Relaxed surfaces of ScTiSiFe3 (P63mc)

Miller indices refer to the conventional cell with roughly a = 4.8 Å, c = 7.9 Å. A slab's termination, or an adsorbate's site, needn't be the most stable one. Unless it was free, the lattice is the bulk crystal's, which may come from another functional.

A (0001) slab (12 Fe, 4 Sc, 4 Si and 4 Ti atoms, net moment 18.4 μB), relaxed in r2SCAN with the first 8 atoms held:
24
Lattice="4.8834 0 0 -2.4417 4.2291 0 0 0 29.2523" pbc="T T F"
Ti 0 2.819 12.89
Si 0 0 13.386
Sc 2.442 1.41 13.887
Fe 0 1.439 15.365
Fe -1.195 3.509 15.365
Fe 1.195 3.509 15.365
Ti 2.442 1.41 16.848
Si 0 0 17.344
Fe 0 1.419 7.464
Fe -1.213 3.519 7.464
Fe 1.213 3.519 7.464
Ti 2.442 1.41 8.845
Si 0 0 9.458
Sc 0 2.819 9.915
Fe 1.246 0.719 11.413
Fe 3.637 0.719 11.413
Fe 2.442 2.79 11.413
Sc 0 2.819 17.82
Fe 1.24 0.716 19.348
Fe 3.643 0.716 19.348
Fe 2.442 2.797 19.348
Ti 0 2.819 20.724
Si 0 0 21.388
Sc 2.442 1.41 21.82

A (0001) slab (24 Fe, 8 Sc, 8 Si and 8 Ti atoms, net moment 34.9 μB), relaxed in r2SCAN with the first 22 atoms held:
48
Lattice="4.8834 0 0 0 8.4582 0 0 0 30.731" pbc="T T F"
Sc 0 2.819 11.909
Sc 2.442 7.049 11.909
Fe 1.247 0.72 13.387
Fe 3.637 0.72 13.387
Fe 2.442 2.79 13.387
Fe 1.195 4.949 13.387
Fe 3.688 4.949 13.387
Fe 0 7.019 13.387
Ti 0 2.819 14.87
Ti 2.442 7.049 14.87
Si 0 0 15.365
Si 2.442 4.229 15.365
Sc 2.442 1.41 15.866
Sc 0 5.639 15.866
Fe 0 1.439 17.345
Fe 1.195 3.509 17.345
Fe 3.688 3.509 17.345
Fe 2.442 5.669 17.345
Fe 1.247 7.739 17.345
Fe 3.637 7.739 17.345
Ti 2.442 1.41 18.828
Ti 0 5.639 18.828
Si 0 8.45 7.525
Sc 2.442 1.353 7.877
Sc 0 5.692 7.937
Fe 0 1.448 9.41
Fe 1.205 3.538 9.418
Fe 3.678 3.538 9.418
Fe 2.442 5.658 9.436
Fe 1.244 7.737 9.429
Fe 3.639 7.737 9.429
Ti 2.442 1.407 10.878
Ti 0 5.636 10.897
Si 0 0.001 11.405
Si 2.442 4.226 11.432
Si 0 -0.001 19.326
Si 2.442 4.223 19.323
Sc 0 2.811 19.829
Sc 2.442 7.051 19.814
Fe 1.205 4.953 21.308
Fe 3.678 4.953 21.308
Fe 0 7.029 21.339
Fe 1.232 0.683 21.415
Fe 3.651 0.683 21.415
Fe 2.442 2.788 21.361
Ti 2.442 6.858 22.644
Ti 0 3.062 22.689
Si 2.442 4.234 23.251

A (10-12) slab (24 Fe, 8 Sc, 8 Si and 8 Ti atoms, net moment 37.7 μB), relaxed in r2SCAN with the first 18 atoms held:
48
Lattice="4.8834 0 0 0 11.5843 0 0 0 26.2232" pbc="T T F"
Sc 0 6.4 11.067
Fe 2.442 2.626 11.204
Si 2.442 5.029 11.665
Si 0 10.821 11.665
Fe 2.442 7.432 12.127
Ti 0 3.661 12.266
Fe 1.247 1.115 12.618
Fe 3.637 1.115 12.618
Sc 2.442 10.134 12.994
Ti 0 8.424 13.229
Fe 1.195 5.856 13.602
Fe 3.688 5.856 13.602
Sc 2.442 3.312 13.957
Fe 0 11.123 14.094
Si 0 1.941 14.555
Si 2.442 7.733 14.555
Fe 0 4.344 15.016
Ti 2.442 0.573 15.156
Ti 0 3.068 7.723
Fe 1.219 0.466 7.866
Fe 3.664 0.466 7.866
Sc 2.442 9.458 8.071
Fe 0 5.749 8.353
Si 2.442 2.331 8.789
Si 0 8.095 8.779
Fe 0 10.481 9.193
Ti 2.442 6.723 9.422
Fe 1.209 4.219 9.673
Fe 3.674 4.219 9.673
Sc 0 1.611 10.137
Ti 2.442 11.474 10.339
Fe 1.253 8.951 10.686
Fe 3.63 8.951 10.686
Fe 1.197 9.62 15.517
Fe 3.686 9.62 15.517
Sc 0 7.035 15.828
Ti 2.442 5.333 16.112
Fe 1.244 2.789 16.507
Fe 3.64 2.789 16.507
Sc 0 0.267 16.919
Fe 2.442 8.072 17.018
Si 0 4.65 17.415
Si 2.442 10.427 17.474
Fe 2.442 1.222 17.736
Ti 0 8.963 17.912
Fe 1.231 6.532 18.347
Fe 3.652 6.532 18.347
Sc 2.442 3.917 18.697

A (10-10) slab (18 Fe, 6 Sc, 6 Si and 6 Ti atoms, net moment 30.2 μB), relaxed in r2SCAN:
36
Lattice="4.8834 0 0 0 7.9155 0 0 0 26.2371" pbc="T T F"
Sc 0 4.402 7.345
Fe 2.442 6.035 7.41
Ti 0 7.435 7.673
Fe 1.152 1.975 8.208
Fe 3.732 1.975 8.208
Si 2.442 3.958 8.862
Si 2.442 0.014 8.96
Fe 1.19 5.932 9.561
Fe 3.693 5.932 9.561
Ti 0 3.498 10.232
Fe 2.442 1.992 10.332
Sc 0 0.506 10.359
Sc 2.442 4.459 11.683
Fe 0 5.938 11.664
Ti 2.442 7.416 11.736
Fe 1.251 1.979 12.416
Fe 3.633 1.979 12.416
Si 0 3.956 13.092
Si 0 7.914 13.145
Fe 1.251 5.936 13.821
Fe 3.633 5.936 13.821
Ti 2.442 3.459 14.501
Sc 2.442 0.501 14.554
Fe 0 1.981 14.573
Sc 0 4.464 15.878
Fe 2.442 5.95 15.905
Ti 0 7.455 16.005
Fe 1.19 1.974 16.676
Fe 3.693 1.974 16.676
Si 2.442 3.972 17.277
Si 2.442 0.001 17.375
Fe 1.152 5.933 18.029
Fe 3.732 5.933 18.029
Ti 0 3.477 18.564
Fe 2.442 2.078 18.827
Sc 0 0.444 18.892

A (10-11) slab (36 Fe, 12 Sc, 12 Si and 12 Ti atoms, net moment 57.5 μB), relaxed in r2SCAN with the first 26 atoms held:
72
Lattice="9.3007 0 0 -2.564 9.4242 0 0 0 26.0903" pbc="T T F"
Si 0.809 2.75 11.18
Si -0.473 7.463 11.18
Fe 7.771 2.114 11.518
Fe 6.489 6.826 11.518
Ti 5.037 1.371 11.568
Ti 3.755 6.083 11.568
Ti 0.387 0.105 12.19
Ti -0.895 4.817 12.19
Fe 2.494 1.917 12.748
Fe 1.839 4.323 12.748
Fe 1.212 6.629 12.748
Fe 0.557 9.035 12.748
Si 4.177 3.667 13.045
Si 2.895 8.379 13.045
Fe 7.144 0.705 13.343
Fe 6.516 3.011 13.343
Fe 5.862 5.417 13.343
Fe 5.234 7.724 13.343
Sc -0.047 2.518 13.903
Sc -1.329 7.23 13.903
Sc 4.603 1.252 14.525
Sc 3.321 5.965 14.525
Fe 1.866 0.508 14.574
Fe 0.584 5.22 14.574
Si 7.545 4.583 14.91
Si 6.263 9.295 14.91
Si 3.315 0.902 7.594
Fe 1.064 0.3 7.829
Fe -0.018 5.053 7.885
Ti 6.457 4.271 8.063
Ti 5.111 8.996 8.074
Ti 1.718 2.912 8.532
Ti 0.386 7.783 8.53
Fe 4.435 2.482 8.944
Fe 5.072 0.108 8.953
Fe 3.759 4.77 8.956
Fe 3.081 7.212 8.963
Si 6.718 1.829 9.343
Si 5.425 6.534 9.291
Fe -0.871 3.576 9.543
Fe -1.505 5.904 9.537
Fe -0.247 1.183 9.562
Fe -2.178 8.279 9.556
Sc 2.492 0.678 10.226
Sc 1.238 5.397 10.157
Fe 3.143 3.389 10.799
Sc 5.867 4.131 10.815
Fe 1.859 8.093 10.802
Sc 4.586 8.833 10.819
Ti 2.474 3.21 15.301
Fe 5.225 3.953 15.274
Ti 1.193 7.911 15.301
Fe 3.942 8.665 15.275
Ti 7.163 1.949 15.896
Ti 5.847 6.651 15.958
Fe 0.583 1.445 16.494
Fe -0.039 3.759 16.496
Fe -0.695 6.153 16.505
Fe -1.335 8.477 16.504
Si 2.904 0.789 16.716
Si 1.629 5.505 16.766
Fe 3.969 4.854 17.035
Fe 3.304 7.256 17.041
Fe 5.189 0.125 17.089
Fe 4.543 2.522 17.081
Sc 6.673 4.318 17.717
Sc 5.37 9.078 17.718
Fe 7.113 6.996 18.075
Fe 8.505 2.311 18.158
Sc 2.04 3.053 18.202
Sc 0.699 7.813 18.207
Si 6.255 1.704 18.454

A (11-20) slab (30 Fe, 10 Sc, 10 Si and 10 Ti atoms, net moment 47.1 μB), relaxed in r2SCAN:
60
Lattice="7.9155 0 0 0 8.4582 0 0 0 27.057" pbc="T T F"
Fe 1.951 3.568 7.52
Fe 5.909 4.891 7.52
Sc 4.435 2.717 8.564
Sc 0.477 5.742 8.564
Fe 1.978 1.386 8.678
Fe 5.935 7.073 8.678
Si 7.881 0.055 8.781
Ti 7.486 2.835 8.795
Ti 3.528 5.623 8.795
Si 3.923 8.403 8.781
Fe 1.984 3.495 9.806
Fe 5.942 4.963 9.806
Fe 5.919 0.753 9.86
Fe 1.961 7.705 9.86
Sc 0.516 1.416 11.135
Ti 3.479 1.415 11.083
Fe 5.953 2.799 11.06
Si 3.974 4.2 11.081
Si 0.016 4.258 11.081
Fe 1.996 5.659 11.06
Sc 4.474 7.042 11.135
Ti 7.437 7.043 11.083
Fe 5.948 0.736 12.284
Fe 1.995 3.512 12.335
Fe 5.953 4.946 12.335
Fe 1.99 7.722 12.284
Si 3.968 0.008 13.528
Fe 1.993 1.434 13.528
Sc 4.471 2.819 13.528
Ti 7.435 2.837 13.528
Sc 0.514 5.639 13.528
Ti 3.478 5.622 13.528
Fe 5.951 7.025 13.528
Si 0.01 8.45 13.528
Fe 1.995 3.512 14.722
Fe 5.953 4.946 14.722
Fe 5.948 0.736 14.773
Fe 1.99 7.722 14.773
Sc 0.516 1.416 15.922
Sc 4.474 7.042 15.922
Ti 3.479 1.415 15.974
Fe 5.953 2.799 15.997
Si 3.974 4.2 15.976
Si 0.016 4.258 15.976
Fe 1.996 5.659 15.997
Ti 7.437 7.043 15.974
Fe 5.919 0.753 17.197
Fe 1.961 7.705 17.197
Fe 1.984 3.495 17.251
Fe 5.942 4.963 17.251
Si 7.881 0.055 18.276
Ti 7.486 2.835 18.262
Ti 3.528 5.623 18.262
Si 3.923 8.403 18.276
Fe 1.978 1.386 18.378
Fe 5.935 7.073 18.378
Sc 4.435 2.717 18.493
Sc 0.477 5.742 18.493
Fe 1.951 3.568 19.537
Fe 5.909 4.891 19.537

A (10-13) slab (30 Fe, 10 Sc, 10 Si and 10 Ti atoms, net moment 47 μB), relaxed in r2SCAN with the first 19 atoms held:
60
Lattice="4.8834 0 0 2.4417 14.9541 0 0 0 25.8899" pbc="T T F"
Ti 2.442 12.005 10.931
Fe 2.442 0.779 11.523
Si 4.883 4.193 11.724
Fe 2.442 7.607 11.927
Sc 4.883 11.337 12.522
Fe 3.637 13.901 12.665
Fe 6.13 13.901 12.665
Ti 4.883 1.538 12.796
Si 2.442 9.876 12.843
Sc 2.442 3.262 12.895
Fe 1.247 5.851 13.023
Fe 3.637 5.851 13.023
Ti 4.883 8.417 13.169
Fe 2.442 12.145 13.761
Si 2.442 0.605 13.963
Fe 4.883 4.019 14.166
Sc 2.442 7.749 14.761
Fe 3.688 10.313 14.904
Fe 6.078 10.313 14.904
Fe 2.442 14.746 7.486
Sc 2.442 3.535 7.939
Fe 1.213 6.131 8.252
Fe 3.671 6.131 8.252
Sc 2.442 10.523 8.264
Si 4.883 2.032 8.36
Ti 4.883 8.715 8.569
Fe 3.629 13.035 8.587
Fe 6.138 13.035 8.587
Ti 2.442 0.559 8.727
Fe 4.883 4.318 9.229
Si 2.442 7.831 9.471
Fe 4.883 11.197 9.604
Sc 2.442 14.911 10.312
Fe 1.252 2.54 10.4
Fe 3.632 2.54 10.4
Ti 2.442 5.086 10.544
Si 4.883 13.455 10.632
Sc 4.883 6.816 10.694
Fe 3.678 9.457 10.762
Fe 6.089 9.457 10.762
Si 4.883 6.281 15.077
Ti 4.883 12.869 15.061
Sc 2.442 14.617 15.087
Fe 1.2 2.277 15.269
Fe 3.683 2.277 15.269
Ti 2.442 4.836 15.424
Fe 4.883 8.566 15.936
Si 2.442 11.928 16.226
Fe 2.442 0.488 16.453
Sc 4.883 4.221 17.074
Fe 1.228 6.793 17.142
Fe 3.655 6.793 17.142
Si 2.442 2.745 17.348
Ti 2.442 9.133 17.291
Fe 3.67 13.683 17.446
Fe 6.096 13.683 17.446
Ti 4.883 1.21 17.487
Sc 4.883 11.059 17.453
Fe 2.442 5.029 18.148
Si 4.883 8.496 18.311

A (11-22) slab (30 Fe, 10 Sc, 10 Si and 10 Ti atoms, net moment 48.9 μB), relaxed in r2SCAN with the first 22 atoms held:
60
Lattice="8.4582 0 0 0 9.3007 0 0 0 24.5118" pbc="T T F"
Fe 5.669 1.212 10.828
Fe 7.019 5.862 10.828
Ti 1.41 2.473 11.606
Ti 2.819 7.124 11.606
Fe 7.739 0.584 11.845
Fe 4.949 5.234 11.845
Fe 3.509 0.557 11.889
Si 4.229 2.895 11.866
Fe 0.72 5.207 11.889
Si 0 7.545 11.866
Sc 7.049 3.321 12.129
Sc 5.639 7.972 12.129
Fe 2.79 4.58 12.906
Fe 1.439 9.23 12.906
Ti 5.639 1.191 13.684
Ti 7.049 5.842 13.684
Si 0 1.613 13.944
Fe 0.72 3.952 13.923
Si 4.229 6.263 13.944
Fe 3.509 8.603 13.923
Fe 4.949 3.925 13.967
Fe 7.739 8.576 13.967
Ti 2.802 0.442 7.647
Ti 1.427 5.093 7.647
Si 0.089 0.803 7.739
Fe 7.856 3.136 7.686
Si 4.14 5.453 7.739
Fe 4.832 7.786 7.686
Fe 3.609 3.115 7.768
Fe 0.62 7.766 7.768
Sc 5.746 1.139 7.869
Sc 6.942 5.789 7.869
Fe 1.477 2.522 8.722
Fe 2.752 7.173 8.722
Ti 5.646 3.72 9.549
Ti 7.041 8.37 9.549
Fe 3.55 1.845 9.721
Fe 0.679 6.495 9.721
Fe 7.736 1.844 9.801
Si 8.44 4.177 9.798
Fe 4.952 6.495 9.801
Si 4.247 8.827 9.798
Sc 2.824 4.592 10.092
Sc 1.405 9.242 10.092
Sc 2.805 2.05 14.171
Sc 1.424 6.701 14.171
Fe 7.008 3.307 15.005
Fe 5.68 7.957 15.005
Ti 2.741 4.57 15.737
Ti 1.488 9.221 15.737
Fe 4.898 2.663 15.94
Fe 7.789 7.313 15.94
Si 4.236 0.363 15.975
Fe 0.722 2.684 16.034
Si 8.451 5.013 15.975
Fe 3.507 7.334 16.034
Sc 7.048 0.735 16.341
Sc 5.639 5.386 16.341
Fe 2.779 2.101 16.968
Fe 1.45 6.752 16.968

A (20-21) slab (30 Fe, 10 Sc, 10 Si and 10 Ti atoms, net moment 50.7 μB), relaxed in r2SCAN with the first 23 atoms held:
60
Lattice="4.8834 0 0 2.4417 16.3861 0 0 0 24.7741" pbc="T T F"
Sc 2.442 2.494 10.772
Fe 2.442 8.102 10.841
Fe 3.688 16.307 10.798
Fe 6.078 16.307 10.798
Si 2.442 14.208 10.983
Fe 4.883 3.93 11.125
Ti 4.883 9.542 11.195
Fe 3.688 12.111 11.168
Fe 6.078 12.111 11.168
Ti 2.442 5.355 11.536
Si 4.883 1.646 12.004
Sc 4.883 14.328 12.474
Fe 1.247 7.568 12.841
Fe 3.637 7.568 12.841
Sc 2.442 10.141 12.814
Fe 2.442 15.749 12.884
Si 4.883 5.469 13.026
Ti 2.442 0.803 13.238
Fe 1.247 3.373 13.21
Fe 3.637 3.373 13.21
Fe 4.883 11.577 13.167
Ti 2.442 13.002 13.579
Si 4.883 9.293 14.047
Ti 4.883 6.425 7.737
Si 2.442 2.621 8.089
Sc 2.442 15.316 8.374
Sc 4.883 11.205 8.625
Fe 2.442 0.384 8.812
Fe 3.712 8.599 8.786
Fe 6.055 8.599 8.786
Si 2.442 6.508 8.969
Ti 4.883 1.941 9.147
Fe 1.205 4.425 9.065
Fe 3.679 4.425 9.065
Fe 2.442 12.697 9.122
Ti 4.883 14.081 9.616
Si 2.442 10.377 9.961
Sc 4.883 6.657 10.477
Sc 2.442 5.576 14.51
Sc 4.883 1.431 14.833
Fe 4.883 7.048 14.936
Fe 3.629 15.191 14.914
Fe 6.137 15.191 14.914
Si 4.883 13.104 15.069
Fe 2.442 2.837 15.213
Ti 2.442 8.439 15.272
Fe 3.639 11.017 15.253
Fe 6.127 11.017 15.253
Ti 4.883 4.308 15.832
Si 2.442 0.575 16.039
Sc 2.442 13.094 16.652
Fe 1.218 6.51 16.869
Fe 3.665 6.51 16.869
Sc 4.883 9.08 16.942
Fe 2.442 10.124 17.048
Fe 4.883 14.723 17.013
Si 2.442 4.41 17.096
Ti 2.442 16.138 17.12
Fe 1.178 2.324 17.248
Fe 3.706 2.324 17.248

A (20-23) slab (42 Fe, 14 Sc, 14 Si and 14 Ti atoms, net moment 66 μB), relaxed in r2SCAN with the first 36 atoms held:
84
Lattice="4.8834 0 0 2.4417 20.2877 0 0 0 26.889" pbc="T T F"
Sc 4.883 14.512 11.189
Si 2.442 3.536 11.426
Ti 2.442 8.001 11.391
Sc 4.883 19.363 11.464
Ti 2.442 12.852 11.666
Fe 1.195 5.531 12.102
Fe 3.688 5.531 12.102
Fe 2.442 15.647 12.137
Si 2.442 18.091 12.251
Fe 4.883 0.248 12.365
Fe 3.637 10.364 12.4
Fe 6.13 10.364 12.4
Sc 4.883 3.045 12.839
Ti 4.883 16.822 13.041
Sc 4.883 7.897 13.114
Si 4.883 12.358 13.076
Ti 2.442 1.386 13.316
Fe 2.442 4.181 13.787
Fe 3.637 14.352 13.752
Fe 6.13 14.352 13.752
Si 2.442 6.624 13.901
Fe 2.442 9.069 14.015
Fe 3.688 19.185 14.05
Fe 6.078 19.185 14.05
Sc 2.442 11.867 14.489
Si 4.883 0.891 14.726
Ti 4.883 5.356 14.691
Sc 2.442 16.718 14.764
Ti 4.883 10.208 14.966
Fe 1.247 2.886 15.402
Fe 3.637 2.886 15.402
Fe 4.883 13.002 15.437
Si 4.883 15.446 15.551
Fe 1.195 7.719 15.7
Fe 3.688 7.719 15.7
Fe 4.883 17.891 15.665
Fe 1.161 4.172 7.546
Fe 3.722 4.172 7.546
Sc 4.883 1.64 8.1
Si 4.883 6.195 8.162
Ti 4.883 10.606 8.297
Ti 4.883 15.573 8.599
Fe 1.198 8.211 8.777
Fe 3.685 8.211 8.777
Fe 4.883 18.323 8.866
Si 2.442 0.416 8.969
Fe 2.442 2.846 9.04
Fe 3.697 12.989 9.089
Fe 6.07 12.989 9.089
Sc 2.442 5.709 9.456
Sc 2.442 10.534 9.842
Si 2.442 14.97 9.754
Ti 2.442 19.433 9.788
Ti 4.883 4.005 10.033
Fe 3.671 16.989 10.384
Fe 6.096 16.989 10.384
Fe 4.883 6.847 10.493
Si 4.883 9.264 10.647
Fe 1.189 1.544 10.731
Fe 3.694 1.544 10.731
Fe 4.883 11.695 10.686
Sc 2.442 0.384 16.091
Si 2.442 9.735 16.323
Sc 2.442 5.229 16.402
Ti 2.442 14.187 16.367
Ti 2.442 19.024 16.62
Fe 3.685 11.705 17.02
Fe 6.082 11.705 17.02
Fe 4.883 1.597 17.124
Si 4.883 4.027 17.211
Fe 4.883 6.458 17.361
Fe 3.644 16.546 17.37
Fe 6.123 16.546 17.37
Sc 4.883 9.324 17.839
Ti 2.442 2.6 17.898
Si 4.883 18.53 18
Ti 2.442 7.676 18.053
Sc 4.883 13.999 18.171
Fe 1.209 0.243 18.647
Fe 3.675 0.243 18.647
Fe 2.442 10.366 18.651
Si 2.442 12.777 18.757
Fe 2.442 15.144 18.776
Sc 2.442 17.968 19.369

A (21-30) slab (42 Fe, 14 Sc, 14 Si and 14 Ti atoms, net moment 67.5 μB), relaxed in r2SCAN:
84
Lattice="7.9155 0 0 0 12.9202 0 0 0 25.5564" pbc="T T F"
Sc 4.373 12.016 7.412
Fe 5.91 5.5 7.525
Ti 7.466 11.994 7.728
Fe 1.952 4.326 7.766
Fe 1.998 10.627 7.887
Si 3.946 9.253 8.115
Si 7.898 9.286 8.139
Fe 6.046 1.362 8.179
Fe 5.931 7.865 8.263
Sc 0.46 6.523 8.418
Fe 1.955 12.861 8.521
Ti 3.507 6.507 8.646
Sc 4.426 3.62 8.963
Fe 5.93 10.228 8.992
Ti 7.46 3.641 9.111
Fe 1.963 2.366 9.304
Fe 1.977 8.707 9.329
Si 3.949 0.899 9.586
Si 0.024 0.928 9.663
Fe 5.941 6.004 9.763
Fe 5.94 12.444 9.825
Fe 1.989 4.603 10.054
Ti 3.481 11.102 10.089
Sc 0.519 11.078 10.197
Fe 5.935 1.878 10.643
Sc 4.475 8.325 10.678
Ti 7.438 8.287 10.656
Fe 1.983 6.934 10.892
Fe 1.994 0.467 10.962
Si 0.008 5.539 11.153
Si 3.972 5.518 11.165
Fe 5.952 4.119 11.419
Fe 5.945 10.639 11.415
Ti 3.493 2.76 11.688
Fe 1.988 9.192 11.703
Sc 0.515 2.774 11.75
Sc 4.467 0.005 12.247
Fe 5.951 6.476 12.243
Ti 7.424 0.01 12.27
Fe 1.989 5.062 12.546
Fe 1.989 11.565 12.525
Si 0.006 10.137 12.793
Si 3.964 10.167 12.763
Fe 5.946 2.321 13.011
Fe 5.947 8.738 13.032
Fe 1.993 0.907 13.314
Sc 0.51 7.378 13.309
Ti 3.466 7.373 13.287
Sc 4.473 4.609 13.806
Ti 7.451 4.623 13.868
Fe 5.946 11.111 13.854
Fe 1.994 3.264 14.137
Fe 1.988 9.664 14.142
Si 3.966 1.844 14.404
Si 0.014 1.865 14.391
Fe 5.952 6.916 14.594
Fe 5.941 0.449 14.664
Fe 1.977 5.505 14.913
Sc 0.517 11.978 14.878
Ti 3.48 12.016 14.901
Sc 4.476 9.225 15.359
Fe 5.947 2.78 15.502
Ti 7.438 9.202 15.467
Fe 1.982 7.859 15.731
Fe 1.983 1.379 15.794
Si 3.982 6.455 15.894
Si 7.906 6.484 15.97
Fe 5.935 11.596 16.227
Fe 5.921 5.017 16.252
Ti 3.502 3.742 16.445
Sc 0.468 3.763 16.593
Fe 1.972 10.075 16.564
Ti 7.464 0.876 16.91
Fe 5.913 7.442 17.035
Sc 4.418 0.86 17.138
Fe 1.974 12.438 17.294
Fe 2.088 6.021 17.377
Si 3.94 11.017 17.417
Si 7.904 11.05 17.441
Fe 5.956 9.676 17.67
Fe 5.909 3.057 17.791
Ti 3.508 8.309 17.828
Fe 1.953 1.883 18.031
Sc 0.415 8.287 18.144

A (11-23) slab (36 Fe, 12 Sc, 12 Si and 12 Ti atoms, net moment 58 μB), relaxed in r2SCAN with the first 29 atoms held:
72
Lattice="8.4582 0 0 4.2291 10.7848 0 0 0 25.6336" pbc="T T F"
Sc 2.819 6.181 10.907
Fe 5.669 2.703 11.015
Fe 4.949 8.078 11.034
Fe 9.178 8.113 10.996
Ti 7.049 10.013 11.126
Si 4.229 10.377 11.463
Sc 9.868 10.744 11.803
Fe 3.509 1.857 11.93
Fe 7.739 1.892 11.892
Fe 7.019 7.266 11.911
Ti 9.868 3.791 12.022
Si 4.229 4.155 12.359
Sc 7.049 4.523 12.699
Fe 1.439 1.045 12.807
Fe 9.178 6.42 12.826
Fe 4.949 6.455 12.788
Ti 11.278 8.355 12.918
Si 8.458 8.718 13.255
Sc 5.639 9.086 13.595
Fe 3.509 0.233 13.685
Fe 7.739 0.198 13.722
Fe 2.79 5.608 13.703
Ti 5.639 2.133 13.814
Si 8.458 2.497 14.151
Sc 2.819 2.864 14.491
Fe 4.949 4.761 14.618
Fe 9.178 4.796 14.581
Fe 9.898 10.171 14.599
Ti 7.049 6.696 14.71
Fe 0.641 0.598 7.539
Ti 2.658 2.634 7.787
Si 8.438 2.863 7.929
Sc 5.696 3.229 8.189
Fe 7.825 5.191 8.304
Fe 3.619 5.177 8.368
Fe 6.982 10.668 8.357
Ti 9.915 7.156 8.609
Si 4.163 7.464 8.809
Sc 6.959 7.839 8.939
Fe 9.911 4.399 9.187
Fe 4.928 9.732 9.203
Fe 9.162 9.716 9.233
Ti 7.115 0.839 9.397
Si 4.27 1.255 9.646
Sc 1.406 1.608 10.071
Fe 3.55 3.552 10.059
Fe 7.734 3.551 10.149
Fe 11.236 8.939 10.092
Ti 5.654 5.455 10.255
Si 8.44 5.848 10.561
Si 4.255 7.031 15.068
Sc 9.892 7.393 15.315
Fe 7.02 3.982 15.522
Fe 7.738 9.342 15.53
Fe 11.981 9.342 15.457
Ti 1.413 0.483 15.633
Si 4.241 0.816 15.982
Sc 7.05 1.284 16.341
Fe 4.889 3.184 16.302
Fe 9.194 3.17 16.419
Fe 5.688 8.493 16.408
Ti 2.75 5.041 16.523
Si 8.46 5.439 16.806
Sc 5.665 5.742 17.244
Fe 7.812 7.695 17.207
Ti 9.952 9.47 17.245
Fe 2.804 2.323 17.267
Fe 3.523 7.688 17.305
Si 4.193 9.99 17.684
Fe 0.792 1.408 18.052
Fe 9.92 6.968 18.112
Sc 6.955 10.177 18.11
